Relaxed point defects in TeAlGaO6 (P42nm)

Each is one defect in a periodic cell, named by the atoms that it adds and removes. Nearby atoms may have rearranged, and its site needn't be the most stable one. Unless it was free, the lattice is the bulk crystal's, which may come from another functional.

O in place of one Ga atom (Al10Ga9O61Te10, charge -3), loosely relaxed in r2SCAN:
90
Lattice="0 4.5058 8.8541 9.0116 -4.5058 0 4.5058 9.0116 0" pbc="T T T"
Te 0.013 0.017 0.022
Te 4.531 -0.047 0.023
O 1.363 1.386 0.008
O 3.15 3.111 0.05
Ga 11.316 2.241 1.418
Ga 6.726 2.287 1.448
Ga 6.785 -2.26 1.474
O 5.389 -0.877 1.503
O 9.871 -0.84 1.489
O 3.676 0.828 1.509
O 8.148 0.869 1.476
Ga 2.297 2.268 1.521
O 5.364 3.663 1.483
O 9.902 3.671 1.487
O 8.151 5.346 1.459
O 3.658 5.356 1.469
O 12.678 5.391 1.492
Ga 6.742 6.748 1.467
O 5.378 8.179 1.499
O 7.608 -1.245 2.949
O 10.357 1.357 2.944
Al 4.51 4.52 2.929
Al 8.983 4.549 2.946
O 3.13 7.679 2.893
Al 4.513 -0.019 2.986
Al 8.997 0.016 2.957
O 1.403 1.364 2.989
O 5.867 1.357 2.992
O 3.159 3.162 3.037
O 7.626 3.171 2.963
O 5.889 5.825 2.969
O 10.339 5.896 2.973
O 7.702 7.626 2.969
Al 4.518 9.024 3.064
O 12.684 5.585 4.243
Te 11.235 2.299 4.346
O 9.779 3.602 4.307
O 5.426 8.086 4.321
O 3.649 0.888 4.389
O 8.146 0.939 4.384
Te 6.754 2.282 4.42
O 5.393 3.638 4.388
O 0.893 3.669 4.375
O 8.101 5.409 4.377
O 3.62 5.45 4.362
Te 6.723 6.798 4.426
Te 11.316 6.767 4.408
O 9.925 8.135 4.388
Te 2.239 2.243 4.479
O 2.926 8.133 5.474
Ga 9.036 0.022 5.89
O 5.918 1.402 5.912
O 10.442 1.461 5.912
O 7.622 3.126 5.914
O 3.16 3.164 5.921
Ga 9.036 4.531 5.865
Ga 4.495 4.575 5.898
O 5.939 5.871 5.932
O 10.402 5.937 5.892
O 7.657 7.589 5.915
O 12.118 7.673 5.913
Ga 9.013 8.996 5.885
O 5.946 10.466 5.934
O 3.606 7.284 6.428
O 8.148 0.933 7.418
Al 6.774 2.263 7.389
O 5.431 3.598 7.422
O 9.938 3.617 7.419
O 0.932 3.669 7.425
O 8.118 5.389 7.403
Al 11.319 6.733 7.369
Al 6.761 6.779 7.397
O 9.95 8.127 7.401
O 8.142 9.898 7.423
Al 6.756 11.253 7.388
O 3.572 5.291 7.502
Al 2.279 6.731 7.484
O 3.552 9.936 7.496
O 5.634 8.154 7.589
Te 4.52 9.011 8.747
O 3.177 3.093 8.835
O 7.662 3.146 8.81
Te 9.022 4.523 8.845
O 5.893 5.827 8.822
O 10.344 5.917 8.809
O 7.764 7.568 8.834
O 12.151 7.7 8.793
Te 9.041 8.991 8.846
O 5.857 10.446 8.82
O 10.399 10.381 8.809

O in place of one Ga atom (Al10Ga9O61Te10, charge -5), loosely relaxed in r2SCAN:
90
Lattice="0 4.5058 8.8541 9.0116 -4.5058 0 4.5058 9.0116 0" pbc="T T T"
Te 8.989 -4.466 0.003
O 3.166 -1.343 0.021
Te 4.544 -0.011 0.002
Te 8.992 0.032 0.005
O 6.114 1.047 0.045
O 5.924 5.935 0.017
Ga 11.341 2.204 1.446
Ga 2.28 2.298 1.411
Ga 6.686 2.302 1.426
O 5.351 3.662 1.43
O 3.678 5.364 1.401
Ga 6.752 -2.256 1.466
O 5.333 -0.939 1.5
O 9.836 -0.81 1.479
O 3.72 0.876 1.466
O 8.16 0.922 1.498
O 9.878 3.647 1.479
O 8.163 5.353 1.473
O 12.603 5.364 1.467
Ga 6.718 6.747 1.494
O 5.308 8.136 1.459
O 1.317 1.319 2.714
Al 4.454 4.484 2.842
O 7.616 -1.293 2.937
O 3.136 3.157 2.911
Al 4.541 -0.059 2.964
Al 8.983 0.056 2.957
O 5.874 1.342 2.958
O 10.367 1.403 2.981
O 7.63 3.178 2.966
Al 9.01 4.517 2.953
O 5.868 5.802 2.974
O 10.354 5.852 2.969
O 7.705 7.59 2.952
O 3.148 7.674 2.984
Al 4.53 9.029 3.006
O 3.736 0.768 4.347
O 5.347 3.596 4.344
O 0.782 3.73 4.339
O 3.609 5.379 4.333
O 12.665 5.466 4.3
O 5.47 8.12 4.271
O 8.085 0.952 4.373
Te 2.157 2.169 4.378
Te 6.722 2.275 4.401
O 9.87 3.622 4.361
O 8.109 5.394 4.364
Te 11.334 6.723 4.408
Te 2.275 6.779 4.448
Te 6.711 6.774 4.405
O 9.955 8.072 4.376
Ga 9.008 -0.004 5.873
O 5.902 1.399 5.906
O 10.359 1.389 5.909
O 7.584 3.145 5.895
Ga 4.437 4.484 5.868
Ga 9.02 4.527 5.86
O 5.908 5.819 5.873
O 10.386 5.922 5.89
O 7.626 7.547 5.92
O 3.078 7.588 5.903
O 12.095 7.656 5.919
Ga 9.001 8.983 5.857
O 3.118 3.161 6.034
O 5.697 10.535 6.329
O 5.593 9.173 6.785
O 8.086 0.926 7.394
Al 6.753 2.26 7.374
O 5.404 3.576 7.408
O 9.854 3.629 7.398
O 8.121 5.407 7.381
Al 6.74 6.686 7.381
Al 2.267 6.802 7.365
Al 11.252 6.768 7.388
O 9.903 8.122 7.386
O 8.16 9.932 7.42
O 0.896 3.69 7.45
O 3.606 5.385 7.452
O 3.376 9.956 7.537
Al 6.807 11.351 7.467
O 5.197 7.383 7.851
Te 4.568 8.997 8.553
O 7.64 3.146 8.803
O 1.329 5.907 8.774
O 10.261 5.963 8.826
O 7.655 7.641 8.777
O 3.005 7.721 8.784
O 12.094 7.728 8.801
Te 9.015 9.002 8.846
O 10.381 10.372 8.797

O in place of one Ga atom (Al10Ga9O61Te10, charge -2, atomic moments summing to 0.9 μB), loosely relaxed in r2SCAN:
90
Lattice="0 4.5058 8.8541 9.0116 -4.5058 0 4.5058 9.0116 0" pbc="T T T"
Te 0.009 0.015 0.018
Te 4.53 -0.035 0.026
Te 9.021 0.012 0.005
O 1.365 1.379 0.021
O 3.138 3.124 0.059
Ga 6.728 2.286 1.448
Ga 11.301 2.253 1.401
Ga 6.784 -2.263 1.469
O 5.391 -0.874 1.499
O 9.868 -0.845 1.497
O 3.673 0.838 1.509
O 8.145 0.875 1.479
Ga 2.29 2.267 1.536
O 5.355 3.665 1.474
O 9.882 3.658 1.478
O 3.66 5.372 1.486
O 8.156 5.356 1.457
O 12.681 5.384 1.493
Ga 6.751 6.752 1.461
O 5.371 8.166 1.49
O 10.353 1.35 2.929
Al 4.522 4.521 2.938
Al 8.992 4.549 2.944
O 3.126 7.677 2.899
O 7.624 -1.275 2.959
Al 4.517 -0.018 2.981
Al 8.991 0.005 2.96
O 1.392 1.376 3.006
O 5.875 1.36 2.99
O 3.159 3.17 3.041
O 7.642 3.168 2.968
O 5.901 5.816 2.959
O 10.336 5.896 2.965
O 7.705 7.628 2.964
Al 4.533 9.026 3.056
Te 11.235 2.271 4.312
O 9.838 3.608 4.323
O 12.642 5.516 4.26
O 5.415 8.071 4.31
O 3.649 0.89 4.384
O 8.16 0.936 4.392
Te 6.762 2.274 4.42
O 5.402 3.638 4.383
O 0.902 3.676 4.383
O 8.11 5.403 4.377
O 3.639 5.472 4.376
Te 6.728 6.796 4.41
Te 11.302 6.758 4.409
O 9.922 8.132 4.386
Te 2.251 2.251 4.491
O 2.949 8.129 5.545
Ga 9.033 0.004 5.893
O 5.922 1.403 5.91
O 10.505 1.496 5.919
O 7.629 3.128 5.911
O 3.169 3.177 5.923
Ga 4.518 4.544 5.899
Ga 9.025 4.534 5.87
O 5.935 5.872 5.922
O 10.399 5.924 5.895
O 7.64 7.594 5.912
O 12.12 7.655 5.908
Ga 9.01 8.998 5.879
O 5.946 10.468 5.938
O 3.669 7.368 6.438
O 8.16 0.936 7.407
Al 6.777 2.261 7.387
O 5.43 3.603 7.426
O 9.943 3.618 7.425
O 0.932 3.665 7.423
O 8.124 5.391 7.409
Al 11.308 6.737 7.367
Al 6.764 6.758 7.387
O 9.932 8.118 7.399
O 8.143 9.908 7.412
Al 6.762 11.26 7.375
O 3.583 5.333 7.487
Al 2.265 6.741 7.529
O 5.498 8.085 7.527
O 3.542 9.94 7.511
O 3.166 3.112 8.823
O 7.666 3.144 8.808
O 5.895 5.83 8.82
O 10.34 5.911 8.807
O 7.69 7.623 8.808
O 12.146 7.7 8.788
Te 4.496 9.034 8.779
Te 9.037 9.003 8.838
O 5.883 10.402 8.802
O 10.405 10.376 8.803

O in place of one Ga atom (Al10Ga9O61Te10, charge -4, atomic moments summing to 0.9 μB), loosely relaxed in r2SCAN:
90
Lattice="0 4.5058 8.8541 9.0116 -4.5058 0 4.5058 9.0116 0" pbc="T T T"
Te 8.992 -4.476 0.012
O 6.082 1.083 0.026
Ga 2.277 2.296 1.42
Ga 6.692 2.296 1.43
O 5.343 3.653 1.431
O 3.677 5.364 1.404
Ga 6.752 -2.254 1.471
O 5.327 -0.927 1.495
O 9.833 -0.829 1.483
O 3.702 0.877 1.464
O 8.159 0.906 1.495
Ga 11.322 2.207 1.456
O 9.87 3.649 1.482
O 8.156 5.353 1.47
O 12.632 5.379 1.485
Ga 6.72 6.746 1.481
O 5.328 8.148 1.475
O 1.338 1.334 2.813
O 3.139 3.155 2.943
Al 4.479 4.5 2.854
O 7.613 -1.291 2.952
Al 4.522 -0.049 2.961
Al 8.989 0.041 2.96
O 5.862 1.34 2.969
O 10.37 1.38 2.991
O 7.634 3.164 2.967
Al 9.007 4.517 2.958
O 5.878 5.806 2.965
O 10.345 5.864 2.972
O 7.7 7.602 2.951
O 3.141 7.67 2.979
Al 4.509 9.019 3.032
O 5.358 3.594 4.346
O 3.618 5.38 4.337
O 12.64 5.466 4.312
O 5.46 8.1 4.273
O 3.674 0.807 4.365
O 8.102 0.93 4.377
Te 2.195 2.206 4.387
Te 6.731 2.267 4.406
O 9.864 3.618 4.369
O 0.813 3.677 4.357
O 8.106 5.39 4.365
Te 11.316 6.726 4.419
Te 2.273 6.78 4.447
Te 6.718 6.778 4.409
O 9.93 8.099 4.377
Ga 9.003 -0.006 5.888
O 5.899 1.389 5.903
O 10.369 1.372 5.911
O 7.588 3.132 5.899
Ga 4.47 4.504 5.86
Ga 9.015 4.527 5.869
O 5.922 5.824 5.88
O 10.372 5.931 5.898
O 7.642 7.549 5.916
O 3.068 7.581 5.902
O 12.086 7.668 5.92
Ga 9.002 8.978 5.87
O 3.11 3.148 5.968
O 5.732 10.557 6.183
O 5.61 9.191 6.683
O 8.096 0.924 7.408
Al 6.751 2.255 7.379
O 5.383 3.566 7.396
O 9.856 3.614 7.402
O 3.605 5.377 7.437
O 8.119 5.407 7.388
Al 6.753 6.699 7.377
Al 2.264 6.798 7.37
Al 11.248 6.768 7.393
O 9.906 8.123 7.397
O 8.157 9.943 7.414
Al 6.801 11.333 7.448
O 0.895 3.665 7.452
O 3.408 9.966 7.516
O 5.207 7.452 7.797
Te 4.547 8.999 8.577
O 7.631 3.148 8.808
O 1.343 5.891 8.797
O 10.276 5.947 8.83
O 7.652 7.646 8.78
O 3.009 7.716 8.794
O 12.098 7.723 8.814
Te 9.015 9.005 8.845
O 5.912 10.422 8.839
O 10.383 10.371 8.805
O 3.154 3.158 8.853
Te 4.539 4.49 8.85
Te 8.994 4.531 8.851

O in place of one Al atom (Al9Ga10O61Te10, charge +1, atomic moments summing to 1.8 μB), loosely relaxed in r2SCAN:
90
Lattice="0 4.5058 8.8541 9.0116 -4.5058 0 4.5058 9.0116 0" pbc="T T T"
Te 9.01 -0.011 0.008
Te 4.511 4.52 0.017
O 12.573 5.463 1.295
Ga 6.711 -2.22 1.436
Ga 11.239 2.242 1.388
O 5.379 8.112 1.388
O 5.357 -0.843 1.503
O 9.881 -0.837 1.501
O 3.645 0.865 1.483
O 8.164 0.858 1.502
Ga 2.247 2.25 1.495
Ga 6.755 2.255 1.469
O 5.374 3.673 1.499
O 9.891 3.653 1.485
O 3.654 5.41 1.5
O 8.149 5.35 1.486
Ga 6.758 6.785 1.471
O 7.656 -1.394 3
Al 4.462 0.032 2.958
Al 9.012 -0.002 2.967
O 1.369 1.44 3.004
O 5.852 1.365 2.988
O 10.434 1.431 2.986
O 7.663 3.141 2.99
O 3.197 3.201 2.999
O 12.124 3.282 3.043
Al 4.523 4.536 2.975
Al 8.994 4.484 2.96
O 5.871 5.875 3.002
O 10.348 5.857 2.976
O 7.678 7.643 2.997
O 3.883 9.009 3.222
O 3.615 0.901 4.392
O 8.127 0.887 4.373
Te 2.27 2.286 4.414
Te 6.752 2.253 4.424
O 5.406 3.637 4.39
O 9.905 3.611 4.409
O 0.914 3.678 4.377
O 12.522 5.198 4.402
O 3.628 5.444 4.401
O 8.142 5.373 4.385
Te 6.787 6.746 4.448
Te 11.155 6.82 4.397
O 9.866 8.173 4.379
Te 2.217 6.731 4.529
O 5.502 8.077 4.539
Ga 8.996 -0.017 5.886
O 5.896 1.393 5.908
O 3.123 3.125 5.914
O 7.62 3.096 5.913
Ga 4.534 4.508 5.908
Ga 8.994 4.488 5.906
O 5.951 5.855 5.946
O 10.396 5.899 5.89
O 12.146 7.546 5.856
O 7.686 7.573 5.947
Ga 4.639 8.932 5.94
Ga 8.981 9.039 5.91
O 5.885 10.445 5.9
O 10.384 1.386 5.976
O 3.118 7.608 5.955
O 8.108 0.867 7.394
Al 6.764 2.236 7.385
O 0.896 3.608 7.379
O 5.412 3.607 7.42
O 9.915 3.607 7.425
O 3.618 5.415 7.423
O 8.127 5.391 7.424
Al 6.785 6.734 7.411
Al 11.279 6.737 7.371
Al 2.267 6.767 7.448
O 9.929 8.125 7.408
O 3.63 9.882 7.391
O 8.091 9.903 7.415
Al 6.752 11.282 7.39
O 5.44 8.092 7.47
O 3.162 3.135 8.802
O 7.632 3.157 8.798
O 1.373 5.884 8.82
O 5.885 5.86 8.829
O 10.376 5.859 8.782
O 7.674 7.624 8.824
O 12.154 7.627 8.783
O 3.148 7.664 8.845
Te 9.008 9.009 8.848
O 5.88 10.375 8.807
O 10.336 10.4 8.79
Te 0.026 4.492 8.852
Te 4.507 4.508 8.851

O in place of one Al atom (Al9Ga10O61Te10, charge -1), loosely relaxed in r2SCAN:
90
Lattice="0 4.5058 8.8541 9.0116 -4.5058 0 4.5058 9.0116 0" pbc="T T T"
Te 0.032 0 0.023
Te 9.013 0 0.009
Te 4.514 4.516 0.003
O 12.629 5.527 1.24
Ga 6.753 -2.244 1.429
Ga 11.267 2.268 1.431
O 5.394 8.106 1.367
O 5.374 -0.855 1.499
O 9.867 -0.844 1.494
O 3.663 0.857 1.477
O 8.16 0.857 1.507
Ga 2.229 2.227 1.501
Ga 6.757 2.253 1.468
O 5.38 3.664 1.488
O 9.896 3.671 1.502
O 3.664 5.4 1.496
O 8.14 5.356 1.484
Ga 6.721 6.801 1.465
O 7.654 -1.393 3.015
Al 4.46 0.016 2.959
Al 9.017 -0.013 2.977
O 1.392 1.44 3.004
O 5.858 1.359 2.985
O 10.396 1.388 2.993
O 7.668 3.141 2.991
O 3.207 3.205 2.993
Al 4.529 4.528 2.972
Al 8.989 4.507 2.966
O 5.885 5.846 2.998
O 10.312 5.898 2.986
O 7.684 7.632 2.994
O 3.195 7.631 3.083
O 12.609 4.652 3.18
O 3.635 0.898 4.397
O 8.121 0.882 4.381
Te 6.756 2.247 4.424
Te 2.266 2.276 4.397
O 5.414 3.623 4.391
O 9.926 3.63 4.395
O 0.906 3.678 4.398
O 3.622 5.406 4.41
O 8.132 5.375 4.389
Te 6.764 6.76 4.446
Te 11.156 6.811 4.421
O 9.877 8.179 4.388
O 12.517 5.267 4.465
Te 2.22 6.718 4.509
O 5.477 8.059 4.508
Ga 9.002 -0.02 5.909
O 5.902 1.394 5.912
O 3.123 3.113 5.909
O 7.631 3.099 5.907
Ga 4.534 4.498 5.902
Ga 8.998 4.505 5.9
O 5.956 5.84 5.948
O 10.365 5.926 5.923
O 3.114 7.602 5.948
O 7.685 7.569 5.948
O 12.132 7.561 5.879
Ga 4.65 8.914 5.9
Ga 8.974 9.033 5.911
O 5.893 10.431 5.898
O 10.385 1.395 5.97
O 8.116 0.875 7.381
Al 6.783 2.23 7.387
O 0.896 3.604 7.385
O 5.415 3.598 7.41
O 9.919 3.619 7.422
O 3.636 5.412 7.418
O 8.139 5.409 7.424
Al 6.788 6.733 7.401
Al 11.281 6.75 7.397
Al 2.274 6.769 7.441
O 9.923 8.13 7.419
O 3.625 9.88 7.389
O 8.092 9.899 7.413
Al 6.743 11.28 7.381
O 5.434 8.077 7.457
O 3.177 3.123 8.792
O 7.613 3.204 8.774
Te 4.517 4.494 8.849
O 1.41 5.884 8.8
O 5.895 5.853 8.823
O 10.379 5.87 8.81
O 7.676 7.626 8.827
O 12.141 7.636 8.798
O 3.151 7.664 8.844
O 5.891 10.348 8.79
O 10.33 10.407 8.786
Te 9.009 9.02 8.853

O in place of one Al atom (Al9Ga10O61Te10, charge -3), loosely relaxed in r2SCAN:
90
Lattice="0 4.5058 8.8541 9.0116 -4.5058 0 4.5058 9.0116 0" pbc="T T T"
Te 4.501 -0.02 0.006
Te 8.984 4.529 0.01
Te 4.492 9.007 0.063
O 12.383 5.269 1.281
O 9.902 -0.744 1.416
Ga 2.261 2.274 1.376
O 5.421 8.12 1.374
Ga 6.773 -2.278 1.464
O 5.36 -0.858 1.5
O 3.633 0.843 1.492
O 8.113 0.86 1.48
Ga 6.749 2.246 1.471
Ga 11.286 2.277 1.469
O 5.338 3.612 1.478
O 9.838 3.655 1.483
O 3.63 5.306 1.471
O 8.117 5.364 1.503
Ga 6.704 6.79 1.493
O 0.866 1.688 2.427
O 7.622 -1.334 2.977
Al 4.492 -0.021 2.997
Al 9.012 -0.049 2.957
O 5.859 1.339 2.989
O 10.312 1.296 2.989
O 3.14 3.095 2.995
O 7.642 3.143 2.994
Al 4.494 4.486 2.963
Al 9.014 4.516 2.973
O 5.875 5.801 2.993
O 10.327 5.883 2.996
O 3.094 7.577 2.973
O 7.657 7.634 3.023
O 6.047 9.919 3.413
O 8.116 0.863 4.385
Te 6.761 2.224 4.434
Te 11.259 2.236 4.381
O 0.883 3.562 4.398
O 5.384 3.576 4.386
O 9.867 3.612 4.384
O 3.612 5.331 4.396
O 8.109 5.375 4.386
Te 11.282 6.733 4.439
O 9.915 8.113 4.394
O 3.73 0.905 4.464
Te 2.305 2.244 4.516
O 12.574 5.436 4.473
Te 6.729 6.735 4.457
O 5.331 7.894 4.549
Ga 4.502 9.006 5.783
Ga 9.004 -0.023 5.923
O 5.917 1.383 5.934
O 10.391 1.375 5.879
O 7.613 3.106 5.914
Ga 4.532 4.506 5.899
Ga 9.014 4.515 5.879
O 10.345 5.942 5.945
O 3.066 7.593 5.904
O 7.648 7.574 5.944
O 12.079 7.654 5.94
Ga 9.035 8.964 5.917
O 3.135 3.121 5.976
O 5.971 5.786 5.968
O 5.929 10.395 6.001
Al 2.219 6.745 7.344
O 8.1 0.877 7.399
Al 6.779 2.225 7.405
O 0.89 3.604 7.414
O 5.416 3.605 7.424
O 9.895 3.634 7.396
O 3.612 5.389 7.417
O 8.095 5.414 7.411
Al 6.745 6.755 7.397
Al 11.27 6.758 7.396
O 5.395 8.082 7.408
O 9.911 8.133 7.449
O 3.595 9.874 7.393
O 8.083 9.885 7.417
Al 6.723 11.268 7.437
O 1.347 5.892 8.714
O 3.174 3.102 8.813
O 7.64 3.165 8.8
Te 8.993 4.543 8.834
O 5.857 5.862 8.82
O 10.349 5.908 8.799
O 3.144 7.628 8.763
O 7.631 7.642 8.82
O 12.173 7.566 8.785
Te 4.504 8.997 8.818
O 5.879 10.329 8.822
O 10.271 10.446 8.784

O in place of one Al atom (Al9Ga10O61Te10, charge -2, atomic moments summing to 0.9 μB), loosely relaxed in r2SCAN:
90
Lattice="0 4.5058 8.8541 9.0116 -4.5058 0 4.5058 9.0116 0" pbc="T T T"
Te 8.989 4.515 0.018
Te 4.516 8.987 0.042
Ga 2.276 2.277 1.338
O 12.524 5.359 1.349
O 9.901 -0.789 1.436
O 5.431 8.118 1.369
Ga 6.748 -2.254 1.474
O 5.35 -0.852 1.495
O 3.621 0.85 1.484
O 8.124 0.852 1.48
Ga 6.748 2.244 1.472
Ga 11.279 2.26 1.484
O 5.329 3.608 1.482
O 9.842 3.648 1.492
O 3.629 5.306 1.471
O 8.129 5.365 1.504
Ga 6.718 6.782 1.495
O 0.766 1.63 2.427
O 7.615 -1.327 2.981
Al 4.491 -0.022 2.988
Al 8.994 -0.032 2.959
O 5.852 1.336 2.991
O 10.309 1.285 2.991
O 3.085 3.068 2.977
O 7.639 3.139 2.994
Al 4.498 4.496 2.958
Al 9.015 4.513 2.978
O 5.871 5.813 2.997
O 10.338 5.88 2.997
O 3.094 7.574 2.975
O 7.662 7.638 3.016
O 6.045 9.925 3.316
O 3.677 0.9 4.445
O 8.113 0.864 4.39
Te 6.756 2.227 4.433
Te 11.252 2.231 4.377
O 0.867 3.537 4.387
O 5.364 3.569 4.378
O 9.865 3.607 4.388
O 3.602 5.321 4.388
O 8.109 5.378 4.388
Te 11.279 6.737 4.447
O 9.904 8.118 4.395
Te 2.294 2.253 4.537
O 12.591 5.456 4.479
Te 6.738 6.745 4.454
O 5.378 7.965 4.53
Ga 4.478 8.995 5.795
Ga 8.994 -0.019 5.918
O 5.907 1.379 5.931
O 10.392 1.367 5.878
O 7.605 3.104 5.914
Ga 4.537 4.511 5.893
Ga 9.011 4.515 5.88
O 10.351 5.937 5.949
O 3.072 7.586 5.896
O 7.654 7.573 5.948
O 12.07 7.666 5.949
Ga 9.031 8.963 5.918
O 3.136 3.123 5.978
O 5.956 5.81 5.958
O 5.93 10.391 5.991
Al 2.226 6.742 7.334
O 8.114 0.882 7.417
Al 6.778 2.227 7.407
O 0.892 3.592 7.403
O 5.413 3.596 7.424
O 9.894 3.622 7.398
O 3.613 5.391 7.407
O 8.099 5.408 7.417
Al 6.749 6.756 7.398
Al 11.264 6.762 7.404
O 5.396 8.091 7.404
O 3.603 9.896 7.404
O 8.103 9.894 7.424
Al 6.739 11.259 7.444
O 9.905 8.122 7.453
O 1.367 5.883 8.723
O 3.147 7.638 8.745
O 3.174 3.108 8.813
O 7.635 3.165 8.806
Te 4.498 4.491 8.849
Te 8.997 4.528 8.837
O 5.856 5.862 8.819
O 10.36 5.889 8.812
O 7.628 7.642 8.825
O 12.147 7.612 8.809
Te 4.512 9.002 8.82
O 5.887 10.331 8.824
O 10.329 10.403 8.809

O in place of one Te atom (Al10Ga10O61Te9, charge +2), loosely relaxed in r2SCAN:
90
Lattice="0 4.5058 8.8541 9.0116 -4.5058 0 4.5058 9.0116 0" pbc="T T T"
Te 4.503 0.013 0.009
Te 9.011 0.004 0.001
Ga 6.79 -2.26 1.439
Ga 2.242 2.23 1.437
O 5.389 -0.854 1.477
O 9.879 -0.836 1.479
O 3.652 0.852 1.499
O 8.148 0.861 1.482
Ga 11.225 2.227 1.514
Ga 6.747 2.268 1.466
O 5.376 3.69 1.492
O 9.889 3.651 1.475
O 3.646 5.415 1.484
O 8.148 5.358 1.484
Ga 6.766 6.797 1.453
O 12.609 5.378 1.627
O 5.464 8.146 1.685
Al 4.518 9.01 2.934
O 7.655 -1.345 2.977
Al 4.528 0.001 2.962
Al 9.005 0.002 2.964
O 1.359 1.372 2.99
O 5.865 1.36 2.994
O 10.345 1.357 3.01
O 3.168 3.149 2.975
O 7.67 3.132 2.998
Al 4.501 4.512 2.964
Al 9.001 4.499 2.962
O 5.857 5.871 2.995
O 10.356 5.857 2.971
O 3.143 7.647 2.989
O 7.704 7.639 3.008
O 3.627 0.882 4.378
O 8.12 0.859 4.407
Te 6.765 2.241 4.439
Te 2.277 2.256 4.413
Te 11.26 2.259 4.445
O 0.905 3.61 4.351
O 5.417 3.629 4.392
O 9.898 3.623 4.381
O 3.607 5.394 4.385
O 8.104 5.377 4.383
O 12.626 5.383 4.389
Te 11.271 6.742 4.398
Te 6.754 6.767 4.434
O 5.405 8.139 4.41
O 9.91 8.116 4.374
Ga 9.079 -0.058 5.87
O 5.894 1.392 5.929
O 10.388 1.414 5.927
O 3.133 3.115 5.906
Ga 4.504 4.528 5.883
Ga 8.994 4.486 5.885
O 5.895 5.911 5.925
O 10.38 5.884 5.88
O 3.116 7.623 5.923
O 7.626 7.608 5.919
O 12.116 7.59 5.886
Ga 4.506 9.026 5.896
Ga 9.005 9.007 5.884
O 5.917 10.406 5.9
O 7.642 3.054 5.954
O 0.979 3.583 7.266
Al 11.198 6.728 7.312
O 8.004 0.64 7.449
Al 6.667 2.31 7.407
O 5.394 3.644 7.409
O 9.929 3.621 7.429
O 3.6 5.413 7.426
O 8.119 5.403 7.415
Al 2.274 6.769 7.412
Al 6.754 6.771 7.4
O 9.891 8.111 7.397
O 5.421 8.154 7.417
O 8.11 9.908 7.41
O 3.606 9.958 7.413
Al 6.774 11.266 7.397
O 12.956 8.836 8.486
O 12.127 7.748 8.678
O 3.17 3.136 8.806
O 7.66 3.116 8.779
O 5.863 5.888 8.813
O 10.397 5.913 8.806
O 1.38 5.954 8.796
O 7.65 7.643 8.815
O 3.186 7.688 8.814
Te 9.003 9.011 8.847
O 5.863 10.421 8.811
O 10.37 10.379 8.8
Te 4.511 9.052 8.853

O in place of one Te atom (Al10Ga10O61Te9, charge -2, atomic moments summing to 1.7 μB), loosely relaxed in r2SCAN:
90
Lattice="0 4.5058 8.8541 9.0116 -4.5058 0 4.5058 9.0116 0" pbc="T T T"
Te 9.025 -0.001 0.01
Te 8.98 4.525 0.004
Ga 2.205 2.174 1.41
Ga 6.666 6.863 1.442
Ga 6.779 -2.264 1.465
O 5.399 -0.852 1.481
O 9.88 -0.835 1.496
O 3.676 0.84 1.493
O 8.154 0.864 1.488
Ga 6.751 2.258 1.467
Ga 11.283 2.31 1.472
O 5.376 3.667 1.483
O 9.853 3.669 1.492
O 3.665 5.413 1.473
O 8.114 5.37 1.488
O 5.375 8.113 1.602
O 12.561 5.462 1.713
O 3.178 3.141 2.949
Al 4.538 9.002 2.858
O 7.64 -1.307 3.01
Al 4.528 -0.026 2.967
Al 9.021 0.005 2.991
O 5.884 1.344 2.991
O 1.384 1.357 2.985
O 10.358 1.37 2.987
O 7.676 3.131 2.995
Al 4.51 4.503 2.954
Al 8.991 4.529 2.97
O 5.872 5.825 3.007
O 10.295 5.905 3.02
O 3.138 7.645 3
O 7.714 7.618 3.013
O 3.644 0.873 4.355
O 8.148 0.873 4.436
Te 6.787 2.226 4.438
Te 2.284 2.258 4.395
Te 11.26 2.254 4.434
O 0.921 3.62 4.359
O 5.437 3.61 4.377
O 9.895 3.631 4.385
O 3.614 5.378 4.382
O 8.094 5.362 4.408
O 12.627 5.389 4.383
Te 6.747 6.76 4.411
Te 11.274 6.753 4.413
O 5.392 8.112 4.391
O 9.916 8.137 4.402
O 5.887 1.402 5.92
O 10.396 1.425 5.917
O 3.218 3.057 5.856
Ga 4.527 4.495 5.876
Ga 9.009 4.503 5.895
O 5.905 5.895 5.917
O 10.384 5.906 5.906
O 3.121 7.617 5.912
O 7.616 7.602 5.91
O 12.112 7.597 5.901
Ga 4.523 9.023 5.867
Ga 8.99 9.013 5.881
O 5.956 10.362 5.858
Ga 9.114 -0.093 5.997
O 7.644 3.062 5.954
O 1.045 3.552 7.252
Al 11.234 6.764 7.347
O 7.933 0.706 7.433
Al 6.722 2.249 7.421
O 5.43 3.621 7.411
O 9.933 3.647 7.415
O 3.643 5.398 7.399
O 8.119 5.409 7.425
Al 2.269 6.738 7.41
Al 6.75 6.763 7.39
O 5.417 8.125 7.398
O 9.857 8.118 7.403
O 3.617 9.941 7.394
O 8.098 9.91 7.402
Al 6.749 11.302 7.359
O 12.804 8.994 8.616
O 12.037 7.741 8.72
O 3.199 3.112 8.803
O 7.659 3.135 8.792
O 5.874 5.875 8.811
O 10.393 5.904 8.814
O 1.387 5.971 8.768
O 7.634 7.644 8.814
O 3.187 7.685 8.806
Te 4.516 9.044 8.835
O 5.9 10.357 8.787
O 10.329 10.403 8.816
Te 4.508 4.498 8.852
